Relaxed point defects in RuMg9TlRb3F30N6H24 (P1)

Each is one defect in a periodic cell, named by the atoms that it adds and removes. Nearby atoms may have rearranged, and its site needn't be the most stable one. Unless it was free, the lattice is the bulk crystal's, which may come from another functional.

H in place of one Ru atom (F30H25Mg9N6Rb3Tl, charge -1), relaxed in r2SCAN:
74
Lattice="-9.0809 0.0205 0.0152 1.8297 0.7907 -8.8767 3.6515 -8.3551 -0.0065" pbc="T T T"
F 3.633 -3.403 -8.846
H 1.59 -1.597 -8.793
F -1.893 -6.657 -8.683
N 0.972 -2.36 -8.472
H 1.492 -3.237 -8.415
H -3.02 -4.07 -8.231
Mg 0.056 -5.876 -7.994
F -1.871 -1.771 -7.942
F 4.463 -5.846 -7.813
F 1.792 -5.067 -7.558
Rb -4.649 -0.934 -7.565
H 0.597 -2.123 -7.548
H 3.496 -7.085 -7.256
H -0.912 -0.223 -7.335
F -0.889 -4.367 -7.067
Mg 3.6 -4.328 -7.047
F -7.22 -0.248 -6.815
N -0.775 0.602 -6.744
F -3.624 -3.536 -6.627
H 1.964 -7.339 -6.543
F 0.063 -6.966 -6.267
Mg -1.82 -2.749 -6.175
F -6.292 -2.788 -6.094
Tl -2.842 -6.31 -5.94
H -0.315 0.328 -5.872
F 0.002 -2.039 -5.763
H 0.351 -4.424 -5.722
F 3.57 -5.387 -5.27
F -2.705 -1.174 -5.302
Mg 1.81 -1.277 -5.231
H 1.789 -5.068 -5.124
N 0.894 -4.631 -4.877
H -5.064 -2.872 -4.802
F -5.425 -0.432 -4.765
F -1.847 -3.77 -4.403
H 1.096 -3.759 -4.372
F 0.854 0.326 -4.352
Mg -3.59 0.38 -4.435
H 0.344 -5.264 -4.282
H -3.59 -3.435 -4.206
N -4.5 -3.027 -3.958
F 1.868 -7.207 -3.912
F 1.794 -2.352 -3.573
Mg -5.402 -6.368 -3.528
F -0.813 -6.383 -3.542
H -4.331 -2.129 -3.486
H -5.013 -3.662 -3.34
F -3.568 -5.651 -3.117
H -5.922 -0.218 -3.101
Rb -0.902 -1.403 -2.945
Mg -1.793 -4.821 -2.657
F -3.689 -0.676 -2.689
F -6.279 -4.812 -2.615
H -3.115 -7.323 -2.419
F 0.012 -4.081 -2.211
N -6.352 0.113 -2.229
H -7.07 -0.553 -1.886
Mg 1.814 -3.315 -1.778
F -2.732 -3.262 -1.736
F -5.207 -7.217 -1.627
H -1.981 -8.155 -1.508
F -5.431 -2.473 -1.322
Rb 1.027 -6.674 -1.238
F -8.022 -1.698 -1.013
F -1.846 -5.735 -0.864
Mg -3.7 -1.637 -0.879
H -5.046 -5.614 -0.838
H -4.839 -3.96 -0.752
H -4.438 -7.418 -0.592
F -2.04 -0.878 -0.483
H -3.554 -4.984 -0.43
N -4.566 -4.861 -0.341
H -1.62 -3.245 -0.277
F -1.026 -8.308 -0.046

Tl in place of one F atom (F29H24Mg9N6Rb3RuTl2, charge +2), loosely relaxed in r2SCAN:
74
Lattice="-9.0809 0.0205 0.0152 1.8297 0.7907 -8.8767 3.6515 -8.3551 -0.0065" pbc="T T T"
H 1.637 -1.858 -8.802
H -3.047 -3.835 -8.488
N 0.964 -2.537 -8.44
H 1.453 -3.422 -8.297
F 4.349 -6.02 -7.995
Mg 0.573 -5.9 -8.012
F -1.795 -1.788 -7.988
Tl -2.036 -6.177 -7.815
Rb -4.494 -1.053 -7.562
F 2.044 -4.976 -7.512
H 0.586 -2.217 -7.543
H 3.265 -7.128 -7.213
H -1.061 -0.324 -7.209
F -0.737 -4.419 -7.14
Mg -5.314 -4.283 -7.061
F 1.75 -0.287 -7.058
F -3.435 -3.735 -6.793
N -0.89 0.523 -6.652
F 0.081 -6.936 -6.356
H 1.864 -7.469 -6.328
Mg -1.772 -2.756 -6.204
F -6.181 -2.737 -6.142
F 0.035 -2.054 -5.805
H -0.311 0.297 -5.837
H 0.433 -4.344 -5.714
F -2.754 -1.229 -5.362
F -5.383 -5.36 -5.296
Mg 1.83 -1.279 -5.313
Tl -2.872 -6.225 -5.165
H 1.877 -4.975 -5.147
N 0.977 -4.568 -4.878
H -5.069 -2.808 -4.83
F -5.486 -0.333 -4.847
Mg -3.626 0.339 -4.454
F -1.865 -3.831 -4.438
F 0.867 0.375 -4.431
H 0.444 -5.229 -4.306
H 1.163 -3.706 -4.347
H -3.592 -3.366 -4.214
F 1.775 -7.191 -4.056
N -4.517 -2.987 -3.98
F -0.893 -6.359 -3.564
Mg 3.51 -6.393 -3.593
F 1.788 -2.255 -3.574
H -4.376 -2.107 -3.469
H -5.046 -3.653 -3.408
Rb -0.937 -1.446 -3.147
H -5.992 -0.188 -3.066
F -3.615 -5.654 -2.998
F 2.75 -4.786 -2.722
F -3.687 -0.655 -2.701
Mg -1.735 -4.752 -2.594
H -3.132 -7.272 -2.318
F 0.025 -4.014 -2.2
N -6.387 0.147 -2.179
H -7.118 -0.502 -1.868
F 3.559 -7.331 -1.845
Mg 1.818 -3.262 -1.812
F -2.694 -3.241 -1.737
H -1.986 -8.175 -1.485
Rb 0.939 -6.57 -1.426
F -5.46 -2.39 -1.362
H -4.868 -3.911 -1.084
H -5.088 -5.564 -1.02
F 0.916 -1.651 -0.948
Mg -3.662 -1.65 -0.93
F -1.797 -5.799 -0.818
H -3.578 -4.887 -0.677
N -4.592 -4.777 -0.59
F -1.922 -0.882 -0.545
H -1.623 -3.425 -0.248
F -4.535 0.014 -0.058
F -7.171 -4.158 0
Ru -0.14 -0.065 -0.039

Tl in place of one F atom (F29H24Mg9N6Rb3RuTl2, charge +4), loosely relaxed in r2SCAN:
74
Lattice="-9.0809 0.0205 0.0152 1.8297 0.7907 -8.8767 3.6515 -8.3551 -0.0065" pbc="T T T"
F -5.395 -3.3 -8.862
F 0.802 -7.441 -8.828
H 1.672 -1.998 -8.738
H -3.018 -3.877 -8.403
H 1.34 -3.558 -8.35
N 0.931 -2.626 -8.434
F 4.541 -6.077 -8.074
F -1.802 -1.734 -7.968
F 2.169 -5.058 -7.569
Mg 0.68 -6.062 -7.481
H 0.563 -2.334 -7.52
Rb -4.506 -0.993 -7.47
F -0.712 -4.685 -7.214
H -1.026 -0.309 -7.19
F -7.222 -0.04 -7.216
H 3.11 -7.04 -7.101
Mg -5.315 -4.169 -7.033
F -3.442 -3.695 -6.782
N -0.861 0.498 -6.571
Mg -1.81 -2.712 -6.199
F 0.043 -7.081 -6.08
F -6.256 -2.702 -6.135
H 1.939 -7.665 -6.041
H -0.142 0.285 -5.864
F 0.051 -2.079 -5.847
H 0.459 -4.218 -5.656
Tl -2.7 -6.188 -5.53
F -5.35 -5.342 -5.377
F -2.752 -1.247 -5.296
Mg 1.808 -1.329 -5.216
H 1.907 -4.921 -5.142
N 0.986 -4.568 -4.855
F -5.496 -0.383 -4.881
H -5.103 -2.784 -4.769
F -1.881 -3.887 -4.531
F 0.903 0.341 -4.503
H 0.444 -5.297 -4.376
Mg -3.612 0.303 -4.362
H 1.143 -3.769 -4.226
H -3.626 -3.396 -4.249
F 1.824 -7.199 -4.022
N -4.526 -3.007 -3.949
Mg 3.586 -6.383 -3.705
F -0.939 -6.361 -3.626
F 1.748 -2.275 -3.499
H -5.035 -3.688 -3.376
H -4.345 -2.152 -3.412
H -5.896 -0.197 -3.327
Rb -0.992 -1.489 -3.173
F -3.633 -5.729 -3.062
F -6.292 -4.829 -2.655
Mg -1.787 -4.743 -2.705
H -3.06 -7.295 -2.649
F -3.684 -0.639 -2.614
N -6.315 0.128 -2.437
F -0.021 -3.994 -2.22
H -7.026 -0.555 -2.174
F 3.448 -7.495 -1.82
Mg 1.782 -3.307 -1.812
F -2.731 -3.223 -1.73
H -5.567 0.16 -1.738
Rb 0.833 -6.526 -1.419
F -5.572 -2.249 -1.295
H -5.223 -5.119 -1.177
F -1.846 -5.751 -0.928
Mg -3.7 -1.588 -0.874
F 0.786 -1.525 -0.902
H -3.718 -4.361 -0.832
H -5.125 -3.573 -0.718
N -4.695 -4.514 -0.537
F -1.939 -0.836 -0.399
H -1.639 -3.407 -0.269
Ru -0.127 -0.008 -0.073
Tl -3.471 -6.851 -0.027

Tl in place of one F atom (F29H24Mg9N6Rb3RuTl2, charge -2), loosely relaxed in r2SCAN:
74
Lattice="-9.0809 0.0205 0.0152 1.8297 0.7907 -8.8767 3.6515 -8.3551 -0.0065" pbc="T T T"
F -5.479 -3.201 -8.849
Tl -2.095 -6.791 -8.714
N 0.943 -2.452 -8.675
H 1.469 -3.312 -8.528
H -3.031 -4.07 -8.39
F 4.4 -5.476 -8.262
Mg 0.277 -5.789 -8.06
F -1.827 -1.788 -7.973
H 0.54 -2.147 -7.791
Ru 4.91 -7.392 -7.581
F 1.91 -5.003 -7.553
Rb -4.476 -1.068 -7.489
H -1.148 -0.227 -7.268
F -0.718 -4.238 -7.143
F 1.936 -0.902 -7.058
Mg -5.42 -4.251 -7.037
H 3.292 -7.086 -6.814
F -3.556 -3.528 -6.687
N -1.087 0.485 -6.536
H 1.637 -7.442 -6.408
F 0.12 -6.936 -6.265
Mg -1.761 -2.777 -6.181
F -6.206 -2.847 -5.971
H 0.367 -4.384 -5.763
Tl -2.793 -6.189 -5.717
F -0.014 -1.992 -5.704
H -0.765 0.061 -5.67
F 3.523 -5.3 -5.297
F -2.734 -1.198 -5.306
Mg 1.808 -1.276 -5.233
H 1.832 -4.939 -5.126
N 0.893 -4.583 -4.903
F -5.385 -0.451 -4.861
H -5.072 -2.892 -4.775
Mg -3.59 0.401 -4.46
H 0.37 -5.275 -4.353
H 1.005 -3.725 -4.357
F 0.871 0.277 -4.353
F -1.758 -3.567 -4.348
H -3.555 -3.433 -4.242
F 1.855 -7.19 -4.03
N -4.454 -3.028 -3.96
Mg -5.398 -6.328 -3.646
F 1.829 -2.285 -3.572
F -0.686 -6.399 -3.463
H -4.263 -2.129 -3.506
H -4.934 -3.66 -3.314
H -5.863 -0.103 -3.33
F -3.606 -5.566 -2.968
Rb -0.866 -1.317 -2.924
Mg -1.754 -4.798 -2.775
F -6.307 -4.718 -2.705
F -3.654 -0.666 -2.724
H -3.097 -7.263 -2.568
N -6.274 0.188 -2.432
F 0.048 -3.984 -2.292
H -6.952 -0.516 -2.102
F -5.415 -7.115 -1.926
Mg 1.84 -3.258 -1.818
F -2.731 -3.219 -1.795
H -1.901 -8.06 -1.722
Rb 1.034 -6.645 -1.381
F -5.4 -2.421 -1.354
F -7.937 -1.616 -1.067
H -5.029 -5.579 -1.031
F -1.621 -5.615 -0.948
H -4.835 -3.919 -0.886
Mg -3.67 -1.622 -0.909
H -3.546 -4.933 -0.579
N -4.561 -4.831 -0.494
H -1.619 -3.383 -0.502
F -2.003 -0.909 -0.494
F -0.825 -8.316 -0.069
H -0.246 -2.502 -0.108

Tl in place of one F atom (F29H24Mg9N6Rb3RuTl2, charge +1, atomic moments summing to 0.9 μB), loosely relaxed in r2SCAN:
74
Lattice="-9.0809 0.0205 0.0152 1.8297 0.7907 -8.8767 3.6515 -8.3551 -0.0065" pbc="T T T"
H 1.598 -1.809 -8.808
N 0.94 -2.506 -8.451
H -3.025 -3.905 -8.431
H 1.442 -3.387 -8.321
Tl -1.877 -6.371 -8.074
F 4.368 -6.014 -7.973
F -1.844 -1.794 -7.986
Mg 0.525 -5.812 -7.9
F 2.058 -4.945 -7.523
H 0.57 -2.201 -7.546
Rb -4.495 -1.082 -7.519
H 3.296 -7.125 -7.219
H -1.043 -0.309 -7.244
Mg -5.298 -4.301 -7.061
F -0.645 -4.262 -7.042
F 1.759 -0.34 -7.039
F -3.46 -3.684 -6.752
N -0.867 0.522 -6.667
H 1.883 -7.472 -6.34
F 0.215 -6.94 -6.221
Mg -1.745 -2.765 -6.203
F -6.183 -2.752 -6.126
H -0.289 0.273 -5.859
F 0.034 -2.008 -5.759
H 0.417 -4.333 -5.692
Tl -2.829 -6.196 -5.338
F -5.399 -5.356 -5.3
Mg 1.834 -1.267 -5.301
F -2.735 -1.236 -5.338
H 1.876 -4.97 -5.138
N 0.978 -4.563 -4.861
F -5.463 -0.343 -4.86
H -5.069 -2.833 -4.833
Mg -3.601 0.359 -4.455
F -1.862 -3.817 -4.422
F 0.878 0.361 -4.436
H 0.452 -5.227 -4.286
H 1.169 -3.703 -4.332
H -3.589 -3.377 -4.215
F 1.809 -7.203 -4.012
N -4.514 -2.998 -3.982
F -0.874 -6.358 -3.561
Mg 3.562 -6.397 -3.605
F 1.799 -2.258 -3.57
H -4.373 -2.108 -3.489
H -5.038 -3.658 -3.399
Rb -0.959 -1.436 -3.11
H -5.967 -0.176 -3.088
F -3.604 -5.66 -3.024
F -6.315 -4.767 -2.705
F -3.746 -0.662 -2.721
Mg -1.76 -4.767 -2.613
H -3.142 -7.26 -2.397
F 0.014 -4.02 -2.219
N -6.388 0.167 -2.216
F 3.552 -7.329 -1.875
H -7.116 -0.487 -1.906
Mg 1.803 -3.285 -1.819
F -2.739 -3.252 -1.749
H -2.003 -8.123 -1.504
Rb 0.933 -6.594 -1.397
F -5.502 -2.413 -1.355
H -5.077 -5.61 -0.98
H -4.901 -3.954 -1.025
F 0.928 -1.7 -0.992
Mg -3.758 -1.659 -0.933
F -1.748 -5.73 -0.825
H -3.578 -4.892 -0.654
F -2.128 -0.868 -0.554
N -4.595 -4.813 -0.546
H -1.652 -3.401 -0.252
Ru -0.182 -0.132 -0.066
F -0.968 -8.294 -0.032
F -7.174 -4.165 -0.004

Tl in place of one F atom (F29H24Mg9N6Rb3RuTl2, charge +3, atomic moments summing to 1 μB), loosely relaxed in r2SCAN:
74
Lattice="-9.0809 0.0205 0.0152 1.8297 0.7907 -8.8767 3.6515 -8.3551 -0.0065" pbc="T T T"
F 0.824 -7.452 -8.829
H 1.663 -1.969 -8.748
H -3.027 -3.869 -8.391
H 1.351 -3.538 -8.354
N 0.932 -2.612 -8.448
F 4.47 -6.041 -8.048
F -1.813 -1.737 -7.964
F 2.125 -5.025 -7.563
Mg 0.639 -6.033 -7.517
H 0.555 -2.318 -7.538
Rb -4.523 -0.996 -7.473
F -0.718 -4.627 -7.207
H -1.019 -0.3 -7.179
F 1.793 -0.206 -7.175
H 3.143 -7.043 -7.127
Mg -5.31 -4.222 -7.046
F -3.463 -3.657 -6.774
N -0.845 0.514 -6.577
Mg -1.806 -2.722 -6.188
H 1.958 -7.623 -6.055
F 0.086 -7.071 -6.093
F -6.237 -2.729 -6.141
H -0.126 0.302 -5.87
F 0.045 -2.087 -5.849
H 0.46 -4.231 -5.661
Tl -2.699 -6.2 -5.602
F -5.398 -5.347 -5.348
Mg 1.815 -1.309 -5.284
F -2.741 -1.235 -5.298
H 1.906 -4.931 -5.126
N 0.983 -4.569 -4.851
F -5.462 -0.425 -4.866
H -5.096 -2.803 -4.78
F -1.866 -3.837 -4.494
F 0.893 0.326 -4.491
H 0.435 -5.287 -4.361
Mg -3.605 0.316 -4.361
H 1.142 -3.759 -4.238
H -3.617 -3.408 -4.243
F 1.833 -7.202 -4.007
N -4.523 -3.019 -3.955
Mg 3.602 -6.395 -3.665
F -0.887 -6.369 -3.582
F 1.753 -2.271 -3.535
H -5.038 -3.695 -3.382
H -4.346 -2.16 -3.425
H -5.918 -0.22 -3.351
Rb -0.971 -1.466 -3.156
F -3.633 -5.724 -2.997
H -3.049 -7.293 -2.671
F -6.299 -4.798 -2.655
Mg -1.784 -4.764 -2.714
F -3.675 -0.646 -2.614
N -6.318 0.123 -2.458
F -0.025 -3.994 -2.217
H -7.042 -0.536 -2.169
F 3.486 -7.438 -1.816
Mg 1.764 -3.268 -1.811
H -5.557 0.153 -1.774
F -2.732 -3.233 -1.727
Rb 0.862 -6.529 -1.401
F -5.56 -2.246 -1.3
H -5.24 -5.136 -1.15
F -1.837 -5.762 -0.905
Mg -3.692 -1.59 -0.871
F 0.819 -1.565 -0.912
H -3.732 -4.377 -0.826
H -5.136 -3.58 -0.716
N -4.71 -4.517 -0.526
F -1.94 -0.859 -0.41
H -1.636 -3.406 -0.285
Tl -3.497 -6.868 -0.057
F -7.226 -4.093 0.007
Ru -0.144 -0.032 -0.043

Tl in place of one F atom (F29H24Mg9N6Rb3RuTl2, charge -1, atomic moments summing to 0.9 μB), loosely relaxed in r2SCAN:
74
Lattice="-9.0809 0.0205 0.0152 1.8297 0.7907 -8.8767 3.6515 -8.3551 -0.0065" pbc="T T T"
Tl -2.118 -6.846 -8.807
F -5.471 -3.194 -8.846
N 0.951 -2.464 -8.632
H 1.459 -3.338 -8.493
H -3.028 -4.07 -8.399
F 4.389 -5.475 -8.274
Mg 0.25 -5.809 -8.052
F -1.804 -1.783 -7.969
H 0.559 -2.155 -7.743
Ru 4.871 -7.4 -7.626
F 1.883 -5.001 -7.554
Rb -4.48 -1.042 -7.492
H -1.21 -0.251 -7.228
F -0.781 -4.309 -7.115
Mg -5.441 -4.236 -7.059
F 1.943 -0.874 -7.029
H 3.211 -7.107 -6.828
F -3.55 -3.563 -6.681
N -1.147 0.484 -6.517
H 1.577 -7.445 -6.391
F 0.046 -6.927 -6.261
Mg -1.766 -2.785 -6.189
F -6.206 -2.848 -5.965
Tl -2.774 -6.197 -5.754
H 0.391 -4.372 -5.757
F -0.021 -2.024 -5.691
H -0.809 0.084 -5.646
F 3.572 -5.327 -5.334
F -2.734 -1.225 -5.286
Mg 1.801 -1.314 -5.224
H 1.85 -4.949 -5.139
N 0.918 -4.586 -4.902
F -5.39 -0.421 -4.876
H -5.055 -2.87 -4.77
Mg -3.587 0.387 -4.453
H 0.392 -5.277 -4.357
F -1.796 -3.712 -4.407
F 0.887 0.3 -4.402
H 1.044 -3.736 -4.346
H -3.55 -3.411 -4.216
F 1.842 -7.175 -4.027
N -4.453 -3.01 -3.944
Mg -5.406 -6.321 -3.656
F -0.776 -6.371 -3.556
F 1.832 -2.282 -3.554
H -4.27 -2.117 -3.477
H -5.84 -0.12 -3.351
H -4.949 -3.646 -3.313
F -3.549 -5.581 -3.093
Rb -0.862 -1.325 -2.934
Mg -1.74 -4.767 -2.717
F -6.283 -4.711 -2.708
F -3.626 -0.634 -2.699
H -3.071 -7.277 -2.594
N -6.253 0.172 -2.454
F 0.054 -3.983 -2.285
H -6.93 -0.538 -2.137
F -5.38 -7.114 -1.94
F -2.698 -3.186 -1.789
Mg 1.859 -3.246 -1.804
H -1.882 -8.082 -1.74
Rb 1.004 -6.601 -1.411
F -5.369 -2.397 -1.336
H -5.023 -5.539 -1.057
F -7.94 -1.604 -1.057
F -1.664 -5.622 -0.931
H -4.81 -3.886 -0.872
Mg -3.623 -1.582 -0.884
H -3.533 -4.926 -0.568
N -4.548 -4.812 -0.499
H -1.617 -3.377 -0.455
F -1.939 -0.84 -0.415
F -0.824 -8.297 -0.056
H -0.222 -2.53 -0.069

Tl in place of one N atom (F30H24Mg9N5Rb3RuTl2, charge +2), loosely relaxed in r2SCAN:
74
Lattice="-9.0809 0.0205 0.0152 1.8297 0.7907 -8.8767 3.6515 -8.3551 -0.0065" pbc="T T T"
H -0.402 -7.371 -8.868
F -5.347 -3.407 -8.806
H 1.603 -1.799 -8.735
F -1.412 -6.854 -8.546
H -2.95 -3.951 -8.364
N 0.937 -2.495 -8.378
H 1.428 -3.384 -8.24
F -4.52 -5.898 -7.986
F -1.807 -1.654 -8.035
Mg 0.153 -5.611 -7.837
F 1.938 -5.032 -7.579
H 0.568 -2.184 -7.474
Rb -4.5 -1.073 -7.445
H 3.395 -7.076 -7.291
H -1.047 -0.205 -7.195
Mg -5.362 -4.306 -7.055
F -0.816 -4.182 -7.063
F -7.182 -0.203 -7.094
N 2.815 -7.688 -6.705
F -3.517 -3.554 -6.721
H 1.936 -7.222 -6.46
F 0.154 -6.829 -6.288
Mg -1.759 -2.653 -6.234
F -6.25 -2.716 -6.118
Tl -2.69 -6.081 -5.856
H -0.312 0.464 -5.841
H 0.483 -4.143 -5.695
F 0.101 -1.919 -5.739
Mg -7.17 -1.093 -5.379
F -2.682 -1.103 -5.39
F -5.43 -5.289 -5.338
H 1.913 -4.878 -5.165
N 1.01 -4.477 -4.885
H -5.023 -2.818 -4.899
F -5.375 -0.28 -4.901
F -4.482 -7.857 -4.553
Mg 0.128 -7.858 -4.549
F -1.808 -3.715 -4.496
H 0.441 -5.171 -4.382
H -3.516 -3.399 -4.395
H 1.19 -3.69 -4.27
N -4.4 -2.973 -4.094
F 1.885 -7.113 -4.013
F -0.738 -6.185 -3.66
Mg -5.434 -6.244 -3.596
H -4.183 -2.077 -3.644
H -4.872 -3.615 -3.45
F -6.847 -2.152 -3.406
F -3.575 -5.472 -3.162
Rb -1.117 -1.411 -3.188
H -8.078 -0.417 -2.848
F -6.3 -4.651 -2.658
Mg -1.787 -4.641 -2.708
F -3.643 -0.575 -2.697
H -6.058 -2.05 -2.606
Tl -2.435 -7.678 -2.501
F -0.015 -3.908 -2.262
H -8.107 -0.61 -2.141
F -5.467 -7.08 -1.762
F -2.732 -3.148 -1.755
Mg 1.703 -3.396 -1.633
F -5.497 -2.249 -1.565
Rb 0.938 -6.535 -1.366
H -4.717 -4.16 -1.055
Mg -3.567 -1.579 -0.937
H -4.948 -5.78 -0.823
F -1.763 -5.616 -0.827
F -8.095 -1.761 -0.724
H -3.46 -5.071 -0.496
F -1.868 -0.702 -0.465
N -4.476 -4.941 -0.449
H -1.652 -3.406 -0.176
Ru -5.368 -8.313 -0.023
F -1.109 -8.338 -0.049

Tl in place of one N atom (F30H24Mg9N5Rb3RuTl2, charge -2), loosely relaxed in r2SCAN:
74
Lattice="-9.0809 0.0205 0.0152 1.8297 0.7907 -8.8767 3.6515 -8.3551 -0.0065" pbc="T T T"
H 1.54 -1.869 -8.791
F -1.78 -6.758 -8.475
H -3.086 -3.819 -8.383
N 0.798 -2.479 -8.442
H 1.181 -3.424 -8.269
Mg -0.002 -5.908 -7.975
F 4.432 -5.871 -8.033
F -1.954 -1.793 -8.041
F 1.729 -4.912 -7.835
H 0.425 -2.107 -7.564
Rb -4.622 -0.941 -7.581
H -0.432 0.667 -7.596
F -1.028 -4.322 -7.249
Mg 3.542 -4.338 -7.108
F 1.793 -0.2 -7.057
H -1.724 -0.092 -6.934
F -3.692 -3.513 -6.761
N -0.999 0.591 -6.763
F -0.139 -7.03 -6.272
Mg -1.887 -2.774 -6.283
F -6.364 -2.61 -6.342
H 2.133 -6.431 -6.142
H -0.42 0.232 -6.015
Tl -2.791 -6.19 -5.808
H 1.94 -5.724 -5.761
F -0.095 -1.932 -5.827
F -2.882 -1.291 -5.4
F -5.064 -5.27 -5.329
Mg 1.72 -1.195 -5.316
Tl 0.425 -4.669 -4.833
H -5.013 -2.669 -4.801
F -5.53 -0.422 -4.827
H 2.411 -3.543 -4.635
H 2.621 -4.24 -4.482
Mg -3.673 0.343 -4.503
F 0.857 0.386 -4.469
F -2.119 -3.754 -4.387
H -3.609 -3.292 -4.176
F 1.816 -7.635 -4.081
N -4.507 -2.854 -3.938
Mg 3.435 -6.393 -3.722
F -1.024 -6.47 -3.497
H 1.689 -5.534 -3.528
F 1.678 -2.082 -3.493
H -4.32 -1.968 -3.458
H -5.043 -3.482 -3.32
F -3.67 -5.671 -3.056
Rb -0.986 -1.513 -3.106
H -6.068 -0.126 -3.078
F -3.737 -0.621 -2.666
Mg -1.934 -4.822 -2.625
H -3.22 -7.17 -2.445
F -5.935 -4.428 -2.359
N -2.834 -8.104 -2.231
F -0.118 -3.975 -2.132
F 3.51 -7.344 -1.905
H -7.226 -0.372 -1.909
Mg 1.795 -3.179 -1.782
F -2.831 -3.205 -1.726
H -2.123 -8.047 -1.495
Rb 0.86 -6.566 -1.364
F -5.593 -2.162 -1.289
H -5.032 -4.678 -1.2
F -1.909 -5.745 -0.893
Mg -3.782 -1.586 -0.876
F 0.822 -1.638 -0.922
F -1.972 -0.813 -0.561
N -4.558 -5.053 -0.354
H -3.547 -4.953 -0.403
H -4.761 -6.051 -0.294
H -1.771 -3.316 -0.273
F -0.994 -8.27 -0.074
Ru 3.547 -8.327 -0.037
F 1.768 -4.118 -0.028

Tl in place of one N atom (F30H24Mg9N5Rb3RuTl2, charge +1, atomic moments summing to 0.9 μB), loosely relaxed in r2SCAN:
74
Lattice="-9.0809 0.0205 0.0152 1.8297 0.7907 -8.8767 3.6515 -8.3551 -0.0065" pbc="T T T"
Ru -3.511 -7.455 -8.814
F -5.332 -3.404 -8.787
H 1.549 -1.694 -8.764
F -1.05 -6.823 -8.588
H -2.94 -3.935 -8.352
N 0.912 -2.423 -8.41
H 1.432 -3.294 -8.276
F 4.418 -5.858 -7.951
F -1.856 -1.748 -8.041
Mg 0.172 -5.528 -7.809
F 1.924 -4.949 -7.555
H 0.536 -2.123 -7.507
Rb -4.514 -1.02 -7.443
H 3.387 -7.093 -7.325
H -1.041 -0.224 -7.277
Mg -5.38 -4.269 -7.024
F -0.829 -4.152 -7.042
F 1.844 -0.291 -7.037
N 2.811 -7.726 -6.752
F -3.538 -3.538 -6.698
H 1.925 -7.278 -6.497
F 0.203 -6.798 -6.271
Mg -1.784 -2.649 -6.214
Tl -2.725 -6.197 -6.078
F -6.252 -2.708 -6.091
H -0.317 0.405 -5.894
H 0.475 -4.101 -5.659
F 0.078 -1.939 -5.707
F -2.685 -1.085 -5.394
F 3.616 -5.298 -5.333
Mg -7.192 -1.11 -5.327
H 1.892 -4.888 -5.159
N 0.998 -4.474 -4.865
H -5.027 -2.828 -4.901
F -5.388 -0.265 -4.914
F -4.512 -7.877 -4.517
Mg 0.115 -7.851 -4.541
F -1.81 -3.698 -4.489
H 0.416 -5.171 -4.381
H -3.531 -3.432 -4.398
H 1.196 -3.712 -4.225
N -4.405 -2.984 -4.098
F 1.882 -7.112 -4.004
F -0.718 -6.182 -3.65
H -4.17 -2.083 -3.66
Mg -5.425 -6.241 -3.596
H -4.882 -3.611 -3.445
F -6.883 -2.113 -3.443
F -3.583 -5.476 -3.158
Rb -1.134 -1.396 -3.148
F -3.692 -0.613 -2.787
Mg -1.782 -4.657 -2.739
F -6.315 -4.622 -2.663
H -8.079 -0.421 -2.72
H -6.1 -2.038 -2.639
Tl -2.469 -7.664 -2.48
F -0.01 -3.896 -2.273
H -8.151 -0.549 -1.994
F -5.449 -7 -1.767
F -2.782 -3.208 -1.811
Mg 1.694 -3.404 -1.599
F -5.53 -2.262 -1.605
Rb 0.967 -6.602 -1.344
H -4.739 -4.232 -1.074
Mg -3.618 -1.661 -0.981
H -4.91 -5.844 -0.76
F -1.708 -5.56 -0.837
F -8.031 -1.797 -0.682
F -1.996 -0.845 -0.573
H -3.446 -5.057 -0.478
N -4.465 -4.967 -0.426
H -1.672 -3.356 -0.208
F -4.499 -0.106 -0.087
H -1.942 -8.151 0.002
